Relaxed surfaces of Ba3Ag4 (C2/m)

Miller indices refer to the conventional cell with roughly a = 12.2 Å, b = 4.7 Å, c = 17.0 Å, beta = 109.9°. A slab's termination, or an adsorbate's site, needn't be the most stable one. Unless it was free, the lattice is the bulk crystal's, which may come from another functional.

A (20-1) slab (24 Ag and 18 Ba atoms), relaxed in r2SCAN+rVV10:
42
Lattice="4.7393 0 0 2.3697 15.951 0 0 0 31.6932" pbc="T T F"
Ba 2.37 9.07 8.07
Ba 2.369 14.126 8.092
Ba 2.371 3.976 8.181
Ag 2.37 0.428 8.638
Ag 4.74 6.585 9.112
Ag 4.738 11.602 9.073
Ag 4.739 1.649 9.278
Ag 4.739 9.124 10.531
Ag 4.739 14.113 10.492
Ag 4.741 4.158 10.639
Ba 2.37 6.634 11.516
Ba 2.369 11.673 11.474
Ag 2.37 15.199 11.581
Ba 2.37 1.643 11.727
Ba 4.74 9.179 14.146
Ba 4.739 14.217 14.074
Ag 4.739 0.634 14.156
Ba 4.739 4.174 14.254
Ag 2.37 11.674 15.016
Ag 2.369 6.697 15.084
Ag 2.37 1.717 15.221
Ag 2.37 14.2 16.472
Ag 2.37 9.22 16.61
Ag 2.369 4.243 16.677
Ba 4.74 11.743 17.439
Ba 4.739 6.737 17.547
Ag 4.74 15.283 17.537
Ba 4.739 1.699 17.619
Ba 2.369 14.274 19.966
Ag 2.37 0.718 20.113
Ba 2.37 4.244 20.22
Ba 2.369 9.283 20.177
Ag 4.738 11.759 21.054
Ag 4.739 1.804 21.201
Ag 4.739 6.793 21.162
Ag 4.739 14.268 22.415
Ag 4.74 4.315 22.62
Ag 4.739 9.332 22.581
Ag 2.369 15.488 23.055
Ba 2.369 11.94 23.512
Ba 2.37 1.791 23.601
Ba 2.37 6.846 23.623

A (113) slab (32 Ag and 24 Ba atoms), relaxed in r2SCAN+rVV10:
56
Lattice="6.4893 0 0 -0.3479 22.1781 0 0 0 26.9345" pbc="T T F"
Ag 3.673 0.472 8.03
Ba 5.265 3.403 8.126
Ag 5.282 6.904 8.448
Ba 0.44 9.908 8.428
Ag 5.422 18.191 8.491
Ba 0.127 21.398 8.582
Ag 0.545 13.466 8.683
Ba 2.134 16.824 8.765
Ag 3.427 20.039 8.943
Ag 2.06 2.512 9.138
Ba 2.069 6.01 9.132
Ba 3.794 12.611 9.236
Ag 3.748 9.089 9.471
Ag 5.476 15.63 9.476
Ag 1.585 19.487 10.975
Ag 3.616 3.885 11.214
Ba 3.595 0.343 11.295
Ag 5.296 10.511 11.457
Ag 3.618 15.114 11.47
Ba 5.246 6.97 11.718
Ba 4.91 18.319 11.732
Ba 0.401 13.737 12.029
Ba 0.424 2.962 12.121
Ag 1.637 16.944 12.131
Ag 0.083 21.59 12.173
Ba 2.086 9.578 12.446
Ag 2.112 6.034 12.576
Ag 3.728 12.575 12.65
Ag -0.098 16.454 14.284
Ag 1.865 0.817 14.358
Ba 1.544 19.451 14.489
Ba 3.553 3.889 14.814
Ag 3.547 7.439 14.762
Ag 1.993 12.085 14.804
Ba 3.229 15.292 14.905
Ba 5.209 10.71 15.203
Ba 4.872 22.059 15.217
Ag 0.012 13.915 15.464
Ag 4.823 18.519 15.477
Ba 0.382 6.508 15.639
Ag 0.362 2.966 15.72
Ag 2.045 9.542 15.959
Ag 4.643 13.399 17.458
Ag -0.119 19.94 17.463
Ba -0.164 16.418 17.698
Ba 1.909 0.841 17.803
Ag 1.918 4.339 17.796
Ag 0.203 8.99 17.992
Ba 1.496 12.205 18.17
Ag 3.084 15.563 18.251
Ba 3.502 7.631 18.353
Ag 4.697 10.838 18.444
Ba 3.19 19.121 18.507
Ag 4.837 22.125 18.486
Ba 5.202 3.448 18.808
Ag 0.305 6.379 18.905

A (001) slab (8 Ag and 6 Ba atoms), relaxed in r2SCAN+rVV10 with the first 5 atoms held:
14
Lattice="4.7393 0 0 2.3697 6.0411 0 0 0 29.3071" pbc="T T F"
Ag 4.739 5.021 13.029
Ba 4.739 1.539 13.782
Ag 2.37 4.015 14.104
Ag 2.37 2.38 16.45
Ba 4.739 4.863 16.466
Ba 2.37 1.432 7.805
Ag 4.739 3.977 8.17
Ag 4.739 2.073 10.191
Ba 2.37 4.617 10.607
Ag 2.37 1.107 11.249
Ba 4.739 1.435 18.861
Ag 2.37 3.985 18.961
Ag 2.37 2.197 21.129
Ba 4.739 4.707 21.451

A (31-1) slab (32 Ag and 24 Ba atoms), relaxed in r2SCAN+rVV10:
56
Lattice="9.3291 0 0 1.8643 16.018 0 0 0 26.8249" pbc="T T F"
Ba 4.645 4.108 8.118
Ag 1.324 4.08 8.181
Ag 5.095 0.767 8.32
Ba 8.462 1.378 8.483
Ba 4.624 9.018 8.645
Ag 1.388 9.001 8.676
Ba 8.392 6.505 8.917
Ag 2.544 1.646 8.952
Ba 4.959 14.118 9.111
Ag 1.674 14.05 9.194
Ba 8.556 11.493 9.3
Ag 2.443 6.434 9.431
Ag 8.416 14.894 9.705
Ag 2.537 11.425 9.873
Ag 7.143 3.78 10.825
Ag 1.243 0.172 10.93
Ag 7.14 8.763 11.28
Ba 1.231 3.731 11.353
Ba 4.809 1.073 11.637
Ag 7.129 13.499 11.725
Ba 1.253 8.707 11.84
Ag 8.173 1.288 11.897
Ba 4.835 6.169 11.997
Ag 8.19 6.167 12.291
Ba 10.529 13.784 12.346
Ba 4.816 11.093 12.471
Ag 4.651 14.477 12.565
Ag 8.217 11.074 12.731
Ag 3.577 3.54 14.094
Ag 7.144 0.137 14.26
Ba 6.979 3.521 14.354
Ba 1.266 0.83 14.479
Ag 3.604 8.447 14.534
Ba 6.96 8.445 14.828
Ag 3.621 13.326 14.928
Ba 1.212 5.907 14.985
Ag 4.665 1.115 15.1
Ba 6.985 13.541 15.188
Ag 4.655 5.851 15.545
Ba 10.564 10.883 15.472
Ag 10.552 14.442 15.895
Ag 4.651 10.834 16
Ag 9.258 3.189 16.952
Ag 5.243 15.738 17.12
Ag 9.352 8.179 17.393
Ba 3.238 3.121 17.525
Ag 0.791 0.563 17.63
Ba 6.836 0.496 17.714
Ba 3.403 8.109 17.908
Ag 9.251 12.968 17.872
Ag 1.077 5.613 18.149
Ba 7.17 5.596 18.18
Ba 3.333 13.236 18.342
Ag 6.699 13.847 18.505
Ag 10.47 10.534 18.644
Ba 7.149 10.506 18.707

A (40-3) slab (32 Ag and 24 Ba atoms), relaxed in r2SCAN+rVV10 with the first 24 atoms held:
56
Lattice="4.7393 0 0 2.3697 32.5027 0 0 0 29.4283" pbc="T T F"
Ag 4.739 7.159 12.254
Ba 2.37 4.556 12.634
Ba 4.739 23.321 12.793
Ag 4.739 11.879 13.233
Ag 2.37 20.718 13.173
Ba 2.37 9.399 13.614
Ba 4.739 28.342 13.829
Ag 2.37 30.808 13.965
Ag 2.37 25.563 14.144
Ag 2.37 17.986 14.248
Ag 2.37 12.742 14.427
Ba 4.739 15.208 14.562
Ba 4.739 1.648 14.778
Ag 2.37 22.832 15.219
Ag 4.739 31.67 15.159
Ba 4.739 20.229 15.599
Ba 4.739 6.492 15.758
Ag 2.37 3.888 16.137
Ag 2.37 27.553 16.198
Ba 4.739 25.073 16.578
Ba 4.739 11.513 16.794
Ag 2.37 13.978 16.93
Ag 2.37 8.734 17.109
Ag 2.37 1.157 17.213
Ba 2.37 29.722 7.934
Ag 4.739 27.183 8.099
Ag 4.739 32.057 8.23
Ba 2.37 2.941 8.781
Ag 4.739 0.472 9.237
Ba 2.37 7.673 9.759
Ag 4.739 5.088 10.268
Ag 4.739 28.857 10.285
Ba 2.37 26.375 10.455
Ba 2.37 12.613 10.895
Ag 4.739 9.867 11.235
Ag 4.739 14.978 11.242
Ag 4.739 2.401 11.256
Ag 2.37 29.606 11.473
Ba 4.739 32.077 11.604
Ba 4.739 18.45 11.759
Ag 2.37 15.983 12.212
Ag 4.739 28.584 17.133
Ba 2.37 30.933 17.514
Ba 2.37 17.25 17.703
Ag 2.37 6.016 18.108
Ag 4.739 14.682 18.2
Ba 4.739 3.406 18.624
Ba 2.37 21.941 18.958
Ag 4.739 19.39 19.112
Ag 2.37 10.687 19.161
Ba 4.739 8.226 19.577
Ag 4.739 11.721 20.076
Ag 4.739 16.691 20.142
Ba 2.37 14.027 20.536
Ag 4.739 21.108 21.296
Ba 2.37 18.682 21.639

A (100) slab (16 Ag and 12 Ba atoms), relaxed in r2SCAN+rVV10:
28
Lattice="4.7393 0 0 0 17.0247 0 0 0 25.507" pbc="T T F"
Ba 2.37 11.269 7.886
Ba 0 2.86 8.056
Ag 0 13.837 8.094
Ag 0 16.542 8.786
Ag 2.37 0.863 9.342
Ba 2.37 6.731 9.365
Ag 0 9.297 9.625
Ag 0 12.069 10.276
Ba 2.37 14.71 10.332
Ag 2.37 3.416 10.419
Ag 0 4.743 10.947
Ag 0 7.424 11.813
Ba 2.37 10.049 11.92
Ba 0 1.232 11.964
Ba 2.37 5.103 13.543
Ba 0 13.311 13.587
Ag 2.37 15.936 13.694
Ag 2.37 1.592 14.56
Ag 0 2.919 15.088
Ba 0 8.649 15.175
Ag 2.37 11.29 15.231
Ag 2.37 14.062 15.882
Ba 0 16.628 16.142
Ag 0 5.471 16.165
Ag 2.37 6.818 16.721
Ag 2.37 9.522 17.413
Ba 2.37 3.475 17.451
Ba 0 12.091 17.621

A (31-5) slab (40 Ag and 30 Ba atoms), relaxed in r2SCAN+rVV10:
70
Lattice="9.3291 0 0 -3.2523 19.2689 0 0 0 27.178" pbc="T T F"
Ba 4.886 12.966 7.963
Ba -0.994 7.03 8.159
Ag -1.128 13.044 8.539
Ag 3.953 16.397 8.54
Ba 2.573 1.125 8.588
Ag 1.524 17.771 8.565
Ag 6.009 1.1 8.704
Ag 2.318 7.205 8.729
Ba -2.027 16.421 8.739
Ag 5.244 19.081 8.663
Ag 7.185 10.398 8.767
Ba 1.185 10.536 8.928
Ag 1.427 4.545 8.964
Ba 4.758 4.601 9.114
Ba 1.407 14.688 10.32
Ba 4.744 8.781 10.584
Ba 8.382 2.785 10.711
Ag 4.795 14.829 10.764
Ag -1.105 8.882 10.97
Ag 3.613 12.082 11.044
Ag 0.064 17.835 10.955
Ag -2.451 19.112 11.029
Ag 4.999 1.938 11.161
Ag 2.459 3.132 11.232
Ag 7.101 6.134 11.245
Ba 3.483 18.247 11.29
Ba 7.02 12.301 11.495
Ba 1.144 6.357 11.704
Ba -2.306 16.382 13.097
Ba 1.182 10.474 13.25
Ag 1.061 16.473 13.292
Ag 6.664 1.829 13.482
Ba 4.679 4.539 13.535
Ag 4.542 10.638 13.47
Ag 9.133 0.513 13.573
Ba 3.145 0.626 13.643
Ag 8.021 4.652 13.605
Ag 1.16 3.337 13.696
Ag 0.029 13.796 13.708
Ag 3.51 7.961 13.886
Ba 3.39 13.96 13.928
Ba 6.878 8.052 14.081
Ba 3.428 18.077 15.474
Ba 6.881 12.133 15.683
Ag 5.365 2.034 15.946
Ba 1.089 6.188 15.888
Ag -2.529 18.3 15.933
Ag 2.825 3.227 16.017
Ag 7.022 5.322 16.149
Ag 0.959 12.352 16.134
Ag 4.508 6.599 16.223
Ag 5.677 15.552 16.208
Ag -0.224 9.605 16.414
Ba 8.771 2.381 16.467
Ba -0.173 15.653 16.594
Ba 3.164 9.746 16.858
Ba 3.066 0.564 18.064
Ag 6.397 0.62 18.214
Ba 3.387 13.899 18.25
Ba 6.598 8.013 18.439
Ag 6.715 14.036 18.411
Ag 2.254 17.229 18.449
Ag 1.815 4.065 18.474
Ag -0.673 5.353 18.515
Ba 5.251 4.04 18.59
Ag 3.047 6.664 18.613
Ag 0.618 8.037 18.638
Ag 5.699 11.39 18.639
Ba 5.566 17.404 19.019
Ba -0.314 11.468 19.215

A (31-5) slab (56 Ag and 42 Ba atoms), relaxed in r2SCAN+rVV10:
98
Lattice="9.3291 0 0 -3.2523 19.2689 0 0 0 32.259" pbc="T T F"
Ba 4.907 12.958 7.954
Ba -0.98 7.006 8.193
Ag 3.946 16.402 8.515
Ag 1.512 17.784 8.55
Ba 2.549 1.14 8.584
Ag -1.123 13.04 8.552
Ag 6.002 1.115 8.702
Ag 2.338 7.19 8.744
Ba -2.028 16.431 8.713
Ag 5.225 19.092 8.658
Ag 7.209 10.394 8.772
Ba 1.209 10.525 8.906
Ag 1.416 4.542 8.996
Ba 4.768 4.593 9.122
Ba 1.399 14.688 10.299
Ba 4.775 8.774 10.586
Ag 4.788 14.818 10.731
Ba 8.37 2.778 10.823
Ag 0.051 17.85 10.943
Ag -1.086 8.893 10.974
Ag 3.629 12.089 11.03
Ag -2.47 19.089 11.005
Ag 4.965 1.897 11.156
Ag 2.478 3.156 11.236
Ag 7.12 6.162 11.279
Ba 3.457 18.21 11.283
Ba 7.025 12.287 11.513
Ba 1.2 6.385 11.736
Ba -2.331 16.341 13.051
Ba 1.216 10.491 13.193
Ag 1.055 16.483 13.266
Ag 9.02 0.378 13.522
Ag 6.544 1.684 13.511
Ag 4.593 10.663 13.455
Ba 3.062 0.635 13.644
Ba 4.751 4.524 13.572
Ag 8.105 4.786 13.642
Ag 0.03 13.798 13.644
Ag 1.251 3.491 13.698
Ag 3.588 7.948 13.861
Ba 3.402 13.973 13.925
Ba 6.968 8.1 14.147
Ba 3.353 18.05 15.567
Ba 6.897 12.183 15.779
Ag -2.598 18.251 15.865
Ag 5.324 1.962 16.023
Ag 2.816 3.237 16.049
Ba 1.21 6.22 16.004
Ag 0.984 12.373 16.037
Ag 7.114 5.372 16.21
Ag 4.606 6.646 16.236
Ag 5.694 15.504 16.222
Ba 8.72 2.389 16.255
Ag -0.054 9.627 16.394
Ba -0.219 15.695 16.48
Ba 3.325 9.828 16.692
Ba 2.962 0.509 18.112
Ba 3.276 13.905 18.334
Ag 6.342 0.66 18.398
Ag 1.825 3.823 18.617
Ag -0.65 5.118 18.561
Ba 6.868 7.973 18.615
Ag 6.647 14.08 18.615
Ba 5.179 4.084 18.687
Ag 3.386 6.925 18.748
Ag 0.91 8.231 18.737
Ag 2.085 17.214 18.804
Ag 5.623 11.395 18.993
Ba 5.462 17.386 19.066
Ba -0.32 11.537 19.208
Ba 8.731 2.223 20.523
Ba -0.347 15.591 20.746
Ag 2.81 2.446 20.98
Ag 7.452 5.453 21.023
Ba 3.221 9.668 20.976
Ag 4.965 6.712 21.103
Ag 3.049 15.789 21.229
Ag -0.181 8.789 21.254
Ag 6.627 10.028 21.316
Ag -1.566 18.985 21.285
Ba 1.56 5.831 21.436
Ag 1.89 13.06 21.528
Ba 1.903 19.104 21.673
Ba 5.278 13.189 21.96
Ba 5.163 4.016 23.137
Ag 8.514 4.067 23.263
Ba 5.469 17.352 23.353
Ag 7.593 1.419 23.515
Ba -0.623 11.447 23.546
Ag -0.531 17.484 23.487
Ag 3.928 7.494 23.557
Ag 1.453 8.786 23.601
Ba 7.382 7.468 23.675
Ag 5.166 10.094 23.709
Ag 2.732 11.476 23.744
Ag -1.528 14.837 23.707
Ba 1.582 1.603 24.066
Ba 1.771 14.919 24.305

A (51-2) slab (40 Ag and 30 Ba atoms), relaxed in r2SCAN+rVV10:
70
Lattice="13.2995 0 0 2.1521 15.9818 0 0 0 26.2368" pbc="T T F"
Ba 11.868 1.549 8.022
Ag 0.736 4.18 8.115
Ba 11.655 6.629 8.258
Ag 13.971 9.137 8.473
Ba 11.834 11.793 8.597
Ba 3.987 4.148 8.798
Ag 14.445 14.131 8.912
Ag 4.325 0.752 9.141
Ba 3.889 9.044 9.129
Ag 1.733 1.73 9.182
Ag 11.99 15.265 9.304
Ag 1.55 6.558 9.492
Ba 4.324 14.105 9.605
Ag 1.682 11.518 9.84
Ag 10.155 3.974 10.088
Ba 7.492 1.405 10.226
Ag 10.208 8.968 10.43
Ba 7.592 6.479 10.495
Ag 10.12 13.831 10.717
Ba 7.658 11.33 10.771
Ag 7.534 14.778 10.805
Ag 0.041 0.311 10.898
Ag 10.732 1.398 11.175
Ba 13.304 3.891 11.204
Ag 10.799 6.381 11.533
Ba 13.325 8.906 11.569
Ag 10.845 11.355 11.878
Ba 13.349 13.903 11.991
Ag 5.811 3.887 12.127
Ba 3.394 1.186 12.307
Ag 5.835 8.805 12.418
Ba 3.407 6.305 12.534
Ag 5.901 13.576 12.708
Ba 3.42 11.257 12.899
Ag 3.339 14.69 12.961
Ag 9.157 0.353 13.275
Ba 9.075 3.786 13.338
Ag 6.595 1.467 13.529
Ba 9.089 8.738 13.703
Ag 6.66 6.237 13.819
Ba 9.102 13.856 13.93
Ag 6.685 11.156 14.11
Ba 12.446 1.14 14.246
Ag 1.651 3.688 14.358
Ba 12.47 6.137 14.667
Ag 1.696 8.662 14.703
Ba 12.491 11.152 15.032
Ag 15.063 13.644 15.062
Ag 12.455 14.732 15.338
Ag 4.962 0.265 15.432
Ag 2.376 1.211 15.52
Ba 4.838 3.713 15.465
Ba 4.904 8.564 15.742
Ag 2.288 6.075 15.807
Ba 5.004 13.638 16.011
Ag 2.341 11.068 16.148
Ag 10.813 3.525 16.397
Ba 8.172 0.938 16.632
Ag 10.945 8.484 16.744
Ag 2.658 15.76 16.932
Ba 8.606 5.999 17.108
Ag 10.762 13.313 17.054
Ag 8.17 14.291 17.096
Ag 11.35 0.912 17.325
Ba 8.508 10.895 17.439
Ba 0.662 3.25 17.64
Ag 11.824 5.906 17.763
Ba 14.14 8.414 17.979
Ag 11.76 10.863 18.121
Ba 13.927 13.493 18.215

A (311) slab (32 Ag and 24 Ba atoms), relaxed in r2SCAN+rVV10:
56
Lattice="9.3291 0 0 -0.242 17.6704 0 0 0 26.052" pbc="T T F"
Ba 4.751 8.114 7.851
Ag 7.157 10.611 8.275
Ba 1.151 2.333 8.589
Ag 8.036 8.006 8.554
Ba 1.163 10.842 8.595
Ag 3.337 13.519 8.707
Ag 3.525 4.9 8.997
Ag 4.458 2.247 9.204
Ba 6.834 4.772 9.195
Ag 4.651 11.198 9.203
Ba 6.776 13.939 9.21
Ag 0.847 14.189 9.689
Ag -0.218 16.784 9.665
Ba 3.171 16.668 9.792
Ba 1.102 6.706 10.555
Ag 3.431 9.253 10.724
Ag 4.599 6.689 10.956
Ag 8.95 12.198 11.214
Ba 6.937 0.975 11.289
Ba 6.847 9.472 11.371
Ag 1.043 0.896 11.646
Ag 9.247 3.593 11.58
Ag 1.003 9.885 11.897
Ba 3.311 3.486 12.029
Ba 3.146 12.652 11.982
Ag 5.508 15.493 12.242
Ag 6.543 12.858 12.468
Ba 8.897 15.342 12.656
Ba 6.868 5.473 13.396
Ag -0.108 7.956 13.584
Ag 0.928 5.321 13.81
Ba 3.125 17.328 14.023
Ba 3.29 8.163 14.07
Ag 5.433 10.929 14.155
Ag 5.635 2.248 14.406
Ag 6.518 17.222 14.471
Ba 8.918 11.343 14.681
Ba 9.07 2.169 14.763
Ag 6.815 8.617 14.838
Ag 1.837 14.126 15.096
Ag 3.004 11.562 15.328
Ba 5.334 14.108 15.497
Ba 3.265 4.147 16.26
Ag 6.654 4.031 16.387
Ag 5.589 6.625 16.362
Ag 2.22 0.897 16.848
Ba 8.989 6.875 16.842
Ag 1.785 9.617 16.849
Ba 8.931 16.043 16.857
Ag 2.911 15.914 17.055
Ag 3.099 7.296 17.345
Ba 5.527 0.811 17.463
Ba 5.273 9.972 17.457
Ag 7.729 12.809 17.498
Ag 8.608 10.204 17.777
Ba 1.685 12.701 18.201
